Relaxed surfaces of TiGe23N32 (P-43m)

Miller indices refer to the conventional cell with roughly a = 8.2 Å. A slab's termination, or an adsorbate's site, needn't be the most stable one. Unless it was free, the lattice is the bulk crystal's, which may come from another functional.

A (100) slab (46 Ge, 64 N and 2 Ti atoms), relaxed in r2SCAN with the first 46 atoms held:
112
Lattice="8.2308 0 0 0 8.2308 0 0 0 30.1946" pbc="T T F"
N 5.205 1.096 12.434
N 7.135 3.025 12.434
N 1.096 5.205 12.434
N 3.025 7.135 12.434
Ge 7.195 1.036 12.503
Ge 5.143 3.088 12.496
Ge 3.088 5.143 12.496
Ge 1.036 7.195 12.503
N 0.962 0.962 12.562
N 3.154 3.154 12.562
N 5.077 5.077 12.562
N 7.269 7.269 12.562
Ge 4.115 0 13.524
Ge 0 4.115 13.524
Ge 1.036 1.036 14.544
N 7.269 0.962 14.486
N 5.077 3.154 14.485
N 3.154 5.077 14.485
Ge 7.195 7.195 14.544
N 0.962 7.269 14.486
N 3.025 1.096 14.614
N 1.096 3.025 14.614
Ge 3.088 3.088 14.551
Ge 5.143 5.143 14.551
N 7.135 5.205 14.614
N 5.205 7.135 14.614
Ge 6.172 2.058 15.581
Ge 2.058 6.172 15.581
N 1.115 1.115 16.524
N 3.025 3.025 16.543
N 5.205 5.205 16.543
N 7.116 7.116 16.524
Ge 3.095 1.036 16.603
Ge 1.036 3.095 16.603
Ge 7.195 5.136 16.603
Ge 5.136 7.195 16.603
N 5.078 0.962 16.677
N 7.269 3.153 16.677
N 0.962 5.078 16.677
N 3.153 7.269 16.677
Ti 0 0 17.639
Ge 4.115 4.115 17.639
N 3.153 0.962 18.601
N 0.962 3.153 18.601
N 7.269 5.078 18.601
N 5.078 7.269 18.601
Ge 6.06 2.171 7.266
Ge 2.171 6.06 7.266
N 1.161 1.161 8.228
N 7.07 7.07 8.228
N 3.023 3.023 8.307
N 5.208 5.208 8.307
N 5.042 0.945 8.418
N 7.285 3.189 8.418
N 0.945 5.042 8.418
N 3.189 7.285 8.418
Ge 3.052 1.114 8.504
Ge 1.114 3.052 8.504
Ge 7.117 5.179 8.504
Ge 5.179 7.117 8.504
Ti 0 0 9.269
Ge 4.115 4.115 9.372
N 3.153 0.961 10.418
Ge 5.152 1.035 10.442
Ge 7.196 3.079 10.442
N 0.961 3.153 10.418
N 7.269 5.078 10.418
Ge 1.035 5.152 10.442
Ge 3.079 7.196 10.442
N 5.078 7.269 10.418
N 7.13 1.101 10.482
N 5.213 3.018 10.496
N 3.018 5.213 10.496
N 1.101 7.13 10.482
Ge 2.057 2.057 11.494
Ge 6.174 6.174 11.494
Ge 5.136 1.036 18.696
N 5.21 3.021 18.749
Ge 7.195 3.095 18.696
Ge 1.036 5.136 18.696
N 3.021 5.21 18.749
Ge 3.095 7.195 18.696
N 7.11 1.121 18.768
N 1.121 7.11 18.768
Ge 2.058 2.058 19.639
Ge 6.173 6.173 19.639
N 0.989 0.989 20.701
Ge 7.213 1.018 20.747
N 3.125 3.125 20.703
Ge 5.126 3.105 20.742
Ge 3.105 5.126 20.742
N 5.106 5.106 20.703
Ge 1.018 7.213 20.747
N 7.241 7.241 20.701
N 5.22 1.111 20.769
N 7.12 3.011 20.769
N 1.111 5.22 20.769
N 3.011 7.12 20.769
Ge 4.115 0 21.907
Ge 0 4.115 21.907
Ge 1.159 1.159 22.618
Ge 2.956 2.956 22.621
Ge 5.275 5.275 22.621
Ge 7.072 7.072 22.618
N 7.552 0.679 22.735
N 4.793 3.437 22.735
N 3.437 4.793 22.735
N 0.679 7.552 22.735
N 3.003 1.111 22.911
N 1.111 3.003 22.911
N 7.12 5.228 22.911
N 5.228 7.12 22.911

A (100) slab (46 Ge, 64 N and 2 Ti atoms), relaxed in r2SCAN:
112
Lattice="8.2308 0 0 0 8.2308 0 0 0 31.1617" pbc="T T F"
Ge 4.115 0 7.175
N 7.292 0.932 8.275
N 1.361 2.765 8.33
N 5.05 3.174 8.275
N 3.18 5.057 8.275
N 6.869 5.465 8.33
N 0.939 7.298 8.275
Ge 0.965 0.928 8.514
N 3.114 1.013 8.463
Ge 3.194 3.158 8.522
Ge 5.036 5.073 8.522
N 5.117 7.218 8.463
Ge 7.266 7.303 8.514
Ge 6.171 2.056 9.295
Ge 2.06 6.175 9.295
N 1.126 1.091 10.424
N 3.043 3.024 10.436
Ge 1.048 3.084 10.369
N 7.286 3.166 10.395
N 0.945 5.064 10.395
Ge 7.183 5.146 10.369
N 5.188 5.207 10.436
N 7.105 7.14 10.424
Ge 3.109 1.021 10.462
N 5.088 0.975 10.508
Ge 5.122 7.209 10.462
N 3.143 7.256 10.508
Ti 0 0 11.521
Ge 4.115 4.115 11.517
N 3.159 0.957 12.444
N 0.957 3.159 12.395
N 7.274 5.072 12.395
N 5.072 7.274 12.444
Ge 5.143 1.045 12.505
Ge 7.204 3.104 12.481
Ge 1.027 5.127 12.481
Ge 3.088 7.185 12.505
N 7.114 1.138 12.592
N 5.223 3.031 12.572
N 3.008 5.2 12.572
N 1.116 7.092 12.592
Ge 2.053 2.064 13.516
Ge 6.178 6.167 13.516
N 5.21 1.1 14.496
N 7.143 3.034 14.49
N 1.088 5.197 14.49
N 3.021 7.131 14.496
N 0.962 0.96 14.612
Ge 7.197 1.048 14.566
Ge 5.156 3.091 14.558
N 3.156 3.153 14.614
Ge 3.075 5.14 14.558
N 5.075 5.078 14.614
Ge 1.034 7.182 14.566
N 7.269 7.271 14.612
Ge 4.115 0 15.576
Ge 0 4.115 15.585
N 7.271 0.962 16.55
N 5.078 3.156 16.547
N 3.153 5.075 16.547
N 0.96 7.269 16.55
Ge 1.048 1.034 16.596
Ge 3.091 3.075 16.603
Ge 5.14 5.156 16.603
Ge 7.182 7.197 16.596
N 3.034 1.088 16.672
N 1.1 3.021 16.666
N 7.131 5.21 16.666
N 5.197 7.143 16.672
Ge 6.167 2.053 17.646
Ge 2.064 6.178 17.646
N 1.138 1.116 18.57
N 3.031 3.008 18.589
N 5.2 5.223 18.589
N 7.092 7.114 18.57
Ge 3.104 1.027 18.68
Ge 1.045 3.088 18.656
N 7.274 3.159 18.718
N 0.957 5.072 18.718
Ge 7.185 5.143 18.656
Ge 5.127 7.204 18.68
N 5.072 0.957 18.767
N 3.159 7.274 18.767
Ti 0 0 19.641
Ge 4.115 4.115 19.645
N 7.14 1.126 20.738
N 5.207 3.043 20.725
N 0.975 3.143 20.654
Ge 7.209 3.109 20.699
Ge 1.021 5.122 20.699
N 7.256 5.088 20.654
N 3.024 5.188 20.725
N 1.091 7.105 20.738
N 3.166 0.945 20.767
Ge 5.146 1.048 20.793
Ge 3.084 7.183 20.793
N 5.064 7.286 20.767
Ge 2.056 2.06 21.867
Ge 6.175 6.171 21.867
Ge 7.303 0.965 22.648
Ge 5.073 3.194 22.64
Ge 3.158 5.036 22.64
Ge 0.928 7.266 22.648
N 7.218 3.114 22.699
N 1.013 5.117 22.699
N 5.465 1.361 22.832
N 2.765 6.869 22.832
N 0.932 0.939 22.886
N 3.174 3.18 22.887
N 5.057 5.05 22.887
N 7.298 7.292 22.886
Ge 0 4.115 23.987

A (210) slab (69 Ge, 96 N and 3 Ti atoms), relaxed in r2SCAN with the first 60 atoms held:
168
Lattice="8.2308 0 0 0 18.4047 0 0 0 26.7751" pbc="T T F"
Ge 6.172 0.919 11.521
Ge 2.058 10.122 11.522
N 1.115 2.185 11.943
N 7.269 6.931 11.892
N 3.154 16.134 11.891
Ge 3.095 2.291 11.978
N 5.078 2.39 12.011
Ge 1.036 6.912 11.984
N 5.205 11.416 11.957
Ge 7.195 11.5 11.992
N 0.962 11.593 12.011
Ge 5.143 16.105 11.98
N 3.025 6.877 12.068
N 7.135 16.077 12.063
Ti 0 3.681 12.441
Ge 4.115 12.883 12.441
N 3.025 0.485 12.814
N 7.135 9.69 12.82
Ge 1.036 0.45 12.899
N 5.078 4.971 12.872
Ge 3.095 5.071 12.905
N 1.115 5.177 12.94
Ge 5.143 9.662 12.903
N 0.962 14.174 12.872
Ge 7.195 14.266 12.891
N 5.205 14.351 12.926
N 7.269 0.43 12.991
N 3.154 9.632 12.992
Ge 6.172 6.443 13.362
Ge 2.058 15.644 13.361
N 3.153 3.251 13.732
N 7.269 12.453 13.732
Ge 5.136 3.218 13.831
N 1.096 7.74 13.794
Ge 3.088 7.824 13.822
Ge 1.036 12.413 13.818
N 5.205 16.94 13.789
Ge 7.195 17.028 13.812
N 7.116 3.182 13.937
N 5.077 7.913 13.852
N 3.025 12.391 13.906
N 0.962 17.114 13.852
Ge 4.115 0 14.282
Ge 0 9.202 14.282
N 7.116 15.222 14.627
N 0.962 1.291 14.712
Ge 1.036 5.991 14.746
N 3.025 6.014 14.657
N 5.077 10.492 14.712
Ge 3.088 10.581 14.741
Ge 5.136 15.187 14.732
Ge 7.195 1.376 14.752
N 5.205 1.465 14.775
N 7.269 5.951 14.832
N 1.096 10.665 14.769
N 3.153 15.154 14.832
Ge 2.058 2.76 15.203
Ge 6.172 11.962 15.202
N 3.154 8.772 15.572
N 7.269 17.974 15.573
N 0.834 16.019 7.225
Ge 1.799 17.224 7.992
N 5.413 0.21 8.166
N 0.891 0.424 8.234
Ge 3.05 9.617 8.186
N 1.091 9.721 8.192
N 7.531 13.457 8.171
Ge 0.871 14.478 8.24
N 2.736 14.042 8.39
Ge 7.306 0.122 8.522
Ti 8.218 11.242 8.676
Ge 4.521 1.597 8.967
N 0.843 3.114 9.13
N 5.354 3.177 9.114
N 2.89 7.852 9.071
Ge 1.027 8.167 9.222
N 5.021 12.282 9.173
N 7.099 16.912 9.242
N 7.412 7.772 9.288
Ge 3.132 12.453 9.346
N 3.193 16.973 9.254
Ge 5.216 16.98 9.299
Ge 7.201 3.093 9.483
N 1.22 12.179 9.498
Ge 6.257 13.635 9.495
Ge 1.138 1.328 9.947
Ge 1.736 4.457 9.96
N 3.216 10.581 10.028
Ge 3.082 15.08 10.004
N 5.074 15.216 10.013
N 3.081 1.328 10.119
N 7.329 1.324 10.05
N 5.19 5.959 10.087
N 1.059 15.095 10.122
N 0.877 5.959 10.183
Ge 7.067 6.185 10.18
N 7.082 10.576 10.208
Ge 5.123 10.716 10.201
Ge 4.049 7.401 10.465
Ge 0 16.505 10.646
N 7.041 4.219 10.91
Ge 5.086 4.295 10.936
N 5.205 8.846 11.007
Ge 7.181 8.793 10.968
N 3.032 13.39 11.035
N 5.061 17.867 11.018
N 3.149 4.064 11.09
N 0.959 8.69 11.083
Ge 1.016 13.32 11.053
Ge 3.065 17.865 11.086
N 1.118 18.036 11.054
N 7.265 13.309 11.167
Ge 1.071 17.952 15.638
N 5.207 4.062 15.653
N 0.964 4.227 15.657
Ge 7.192 4.157 15.655
Ge 5.111 8.704 15.691
N 7.135 8.695 15.735
N 1.038 13.189 15.733
Ge 3.022 13.432 15.712
N 5.1 13.403 15.666
N 3.021 17.904 15.772
Ge 4.058 5.481 16.164
Ti 8.121 14.693 16.258
Ge 5.143 2.305 16.535
N 7.13 2.362 16.459
Ge 0.995 11.372 16.516
N 2.945 11.604 16.502
N 3.183 2.282 16.648
N 5.192 6.913 16.629
Ge 7.242 6.923 16.639
N 1.04 6.817 16.694
N 5.133 16.055 16.681
N 0.915 16.265 16.722
N 7.246 11.359 16.816
Ge 3.105 16.113 16.826
Ge 2.203 8.362 17.138
Ge 6.215 17.522 17.066
N 1.122 0.559 17.429
Ge 1.137 4.943 17.433
N 7.366 5.136 17.412
Ge 7.441 9.514 17.433
Ge 5.142 14.173 17.441
N 3.255 14.339 17.389
N 5.064 0.529 17.456
N 4.75 9.552 17.549
N 1.034 9.765 17.547
Ge 3.092 0.454 17.606
N 3.017 4.95 17.653
Ge 4.217 11.278 17.742
N 7.037 14.165 17.7
Ge 8.224 1.915 17.954
N 6.98 7.984 18.328
Ge 0.886 17.308 18.297
Ge 2.981 3.158 18.355
N 3.875 8.71 18.353
N 2.782 17.153 18.438
N 5.373 3.12 18.465
N 1.081 3.346 18.486
Ge 5.221 7.386 18.533
N 5.167 12.524 18.513
Ge 7.129 12.463 18.62
Ge 6.122 4.726 18.733
N 7.255 17.763 18.748
Ge 5.32 1.383 19.121
N 7.181 0.742 19.194
N 3.407 1.54 19.281
N 5.17 5.911 19.566

A (110) slab (46 Ge, 64 N and 2 Ti atoms), relaxed in r2SCAN with the first 44 atoms held:
112
Lattice="8.2308 0 0 0 11.6402 0 0 0 26.5293" pbc="T T F"
Ge 2.058 0 11.809
N 5.205 1.364 11.805
N 0.962 1.549 11.81
Ge 7.195 1.456 11.799
Ge 4.115 2.91 11.81
N 0.962 4.271 11.809
Ge 7.195 4.364 11.82
N 5.205 4.456 11.814
Ge 2.058 5.82 11.81
N 5.205 7.185 11.814
Ge 7.195 7.276 11.82
N 0.962 7.37 11.809
Ge 4.115 8.73 11.81
N 0.962 10.091 11.81
Ge 7.195 10.184 11.799
N 5.205 10.276 11.805
N 7.116 0 13.143
N 7.269 2.91 13.17
N 7.135 5.82 13.178
N 7.269 8.73 13.17
Ge 5.136 0 13.255
Ge 1.036 2.921 13.264
Ge 5.143 5.82 13.266
Ge 1.036 8.719 13.264
N 3.153 0 13.359
N 3.025 2.914 13.355
N 3.154 5.82 13.36
N 3.025 8.726 13.355
Ti 0 0 14.72
N 5.078 1.36 14.72
Ge 3.095 1.465 14.72
N 1.115 1.577 14.72
Ge 6.172 2.911 14.72
N 1.096 4.279 14.72
Ge 3.088 4.367 14.72
N 5.077 4.46 14.72
Ge 0 5.82 14.72
N 5.077 7.18 14.72
Ge 3.088 7.273 14.72
N 1.096 7.362 14.72
Ge 6.172 8.729 14.72
N 1.115 10.064 14.72
Ge 3.095 10.175 14.72
N 5.078 10.28 14.72
N 7.132 0 7.234
N 3.457 0 7.44
Ge 5.367 0 7.634
N 2.764 3.036 7.552
N 7.396 3.77 7.599
N 7.396 7.87 7.599
N 2.764 8.605 7.552
Ge 0.872 3.063 7.726
Ge 0.872 8.577 7.726
Ge 3.083 1.438 8.648
Ge 3.083 10.202 8.648
Ti 8.035 5.82 8.732
Ge 8.09 0 8.797
N 1.017 1.512 8.84
N 5.134 1.471 8.848
N 1.017 10.129 8.84
N 5.134 10.169 8.848
Ge 6.205 3.051 8.865
Ge 6.205 8.589 8.865
Ge 3.159 4.231 9.04
N 5.009 4.421 8.974
N 1.177 4.455 9.039
N 1.177 7.185 9.039
N 5.009 7.219 8.974
Ge 3.159 7.409 9.04
N 3.134 0 10.181
Ge 5.159 5.82 10.248
N 2.993 2.856 10.323
N 3.188 5.82 10.259
N 2.993 8.784 10.323
Ge 5.086 0 10.361
Ge 1.05 2.886 10.405
N 7.13 5.82 10.434
Ge 1.05 8.754 10.405
N 7.089 0 10.455
N 7.299 2.918 10.484
N 7.299 8.722 10.484
N 3.13 0 16.1
N 3.024 2.887 16.143
N 3.194 5.82 16.108
Ge 5.148 5.82 16.099
N 3.024 8.753 16.143
N 7.094 5.82 16.227
Ge 5.022 0 16.296
N 6.984 0 16.257
Ge 1.07 2.981 16.338
N 7.279 2.988 16.28
Ge 1.07 8.659 16.338
N 7.279 8.652 16.28
Ge 7.188 1.488 17.35
Ge 4.361 2.873 17.37
Ge 4.361 8.767 17.37
Ge 7.188 10.152 17.35
N 5.276 4.382 17.635
Ge 7.32 4.519 17.632
Ge 7.32 7.121 17.632
N 5.276 7.258 17.635
N 5.313 1.409 17.699
N 0.764 1.514 17.68
N 0.939 4.342 17.656
N 0.939 7.299 17.656
N 0.764 10.126 17.68
N 5.313 10.231 17.699
Ge 1.896 0 17.807
Ge 2.101 5.82 17.807
Ge 4.946 5.82 18.878
N 6.879 5.82 19.026
N 3.213 5.82 19.262

A (111) slab (69 Ge, 96 N and 3 Ti atoms), relaxed in r2SCAN with the first 60 atoms held:
168
Lattice="11.6402 0 0 5.8201 10.0807 0 0 0 28.9619" pbc="T T F"
Ge 2.921 1.686 12.108
Ge 8.719 1.686 12.108
Ge 5.82 6.708 12.108
Ge 11.64 6.72 12.102
Ti 0 0 12.698
Ge 5.82 0 12.698
Ge 2.91 5.04 12.698
Ge 8.73 5.04 12.698
N 1.577 0.91 13.342
N 4.279 0.895 13.331
N 7.362 0.895 13.331
N 10.064 0.91 13.342
N 2.914 3.258 13.331
N 8.726 3.258 13.331
N 4.456 5.928 13.331
N 7.185 5.928 13.331
N 10.276 5.933 13.324
N 13.005 5.933 13.324
N 5.82 8.26 13.342
N 11.64 8.296 13.324
N 5.82 3.36 13.409
N 11.64 3.36 13.408
N 8.73 8.401 13.408
N 14.55 8.401 13.408
Ge 2.921 0.005 14.485
Ge 8.719 0.005 14.485
Ge 1.465 2.527 14.485
Ge 4.367 2.521 14.481
Ge 7.273 2.521 14.481
Ge 10.175 2.527 14.485
Ge 5.82 5.038 14.481
Ge 11.64 5.039 14.467
Ge 4.364 7.549 14.485
Ge 7.276 7.549 14.485
Ge 10.184 7.561 14.467
Ge 13.096 7.561 14.467
N 11.64 6.72 15.519
N 2.914 1.683 15.559
N 8.726 1.683 15.559
N 5.82 1.79 15.629
N 11.64 1.789 15.629
N 4.46 4.145 15.629
N 7.18 4.145 15.629
N 10.28 4.146 15.63
N 13 4.146 15.63
N 5.82 6.716 15.559
N 8.73 6.83 15.63
N 14.55 6.83 15.63
N 7.37 9.186 15.629
N 10.091 9.186 15.63
N 13.19 9.186 15.63
N 15.911 9.186 15.629
Ge 0 0 16.263
Ge 5.82 0.001 16.262
Ge 2.911 5.04 16.262
Ge 8.729 5.04 16.262
Ge 11.64 3.348 16.86
Ge 5.82 3.36 16.854
Ge 8.719 8.407 16.86
Ge 14.561 8.407 16.86
Ge 8.736 5.044 7.24
Ge 17.455 10.078 7.187
Ti 5.81 3.354 7.922
Ge 11.638 3.358 8.339
Ge 8.727 8.399 8.339
Ge 14.553 8.402 8.361
N 11.633 1.552 8.493
N 7.401 4.273 8.533
N 10.076 4.266 8.519
N 8.732 6.593 8.519
N 7.16 9.299 8.493
N 16.125 9.31 8.498
N 13.129 4.211 8.645
N 14.563 6.662 8.624
N 10.211 9.264 8.645
N 13.051 9.281 8.624
N 5.81 1.703 8.651
N 4.38 4.18 8.651
N 2.895 1.671 8.782
N 8.737 1.692 8.78
N 5.834 6.72 8.78
N 11.621 6.71 8.799
Ge 4.381 0.857 9.624
Ge 7.253 0.857 9.602
Ge 2.933 3.365 9.624
Ge 4.369 5.853 9.602
Ge 13.109 5.881 9.614
Ge 11.647 8.412 9.614
Ge 1.479 0.854 9.726
Ge 10.158 0.85 9.707
Ge 8.698 3.34 9.72
Ge 7.242 5.863 9.72
Ge 5.815 8.372 9.707
Ge 10.205 5.892 9.754
N 0.003 0.002 10.723
N 5.82 0 10.773
N 2.91 5.04 10.773
N 8.73 5.04 10.779
N 2.892 0.091 10.921
N 8.75 0.093 10.909
N 1.525 2.459 10.921
N 4.274 2.468 10.931
N 7.361 2.483 10.918
N 10.122 2.486 10.89
N 5.831 5.133 10.918
N 11.625 5.13 10.923
N 4.455 7.531 10.909
N 7.214 7.523 10.89
N 10.255 7.503 10.923
N 13.006 7.509 10.925
Ge 5.812 3.356 11.518
Ge 11.65 3.365 11.543
Ge 8.739 8.407 11.543
Ge 14.543 8.396 11.535
Ge 2.901 1.675 17.418
Ge 8.737 1.687 17.426
Ge 5.829 6.723 17.426
Ti 11.617 6.707 17.435
N 7.188 2.553 18.047
N 10.27 2.566 18.04
N 13.032 2.571 18.04
N 5.806 4.949 18.047
N 11.672 4.905 18.038
N 7.358 7.611 18.04
N 15.926 7.592 18.05
N 10.084 7.656 18.038
N 8.742 10 18.04
N 14.537 9.996 18.05
N 4.427 2.556 18.063
N 13.182 7.611 18.066
N 0.001 0.001 18.198
N 5.822 0.005 18.189
N 2.915 5.039 18.189
N 8.735 5.043 18.2
Ge 5.829 1.709 19.232
Ge 4.395 4.194 19.232
Ge 13.089 4.172 19.22
Ge 14.574 6.747 19.238
Ge 10.158 9.25 19.22
Ge 13.13 9.248 19.238
Ge 11.636 1.672 19.346
Ge 7.266 9.242 19.346
Ge 7.28 4.203 19.361
Ge 10.171 4.188 19.358
Ge 8.712 6.714 19.358
Ge 16.015 9.246 19.359
N 5.806 3.352 20.17
N 11.662 3.37 20.17
N 8.75 8.415 20.17
N 14.542 8.396 20.176
N 1.442 0.832 20.316
N 10.227 0.811 20.337
N 8.721 3.413 20.344
N 7.316 5.846 20.344
N 10.181 5.878 20.299
N 5.816 8.451 20.337
N 4.49 0.781 20.443
N 7.154 0.772 20.443
N 2.921 3.498 20.443
N 4.246 5.81 20.443
N 13.226 5.819 20.44
N 11.652 8.545 20.44
Ge 2.927 1.69 20.618
Ge 8.725 1.678 20.611
Ge 5.815 6.717 20.611
Ge 11.665 6.735 20.611
Ge 5.828 0.003 21.761
Ge 2.916 5.046 21.761
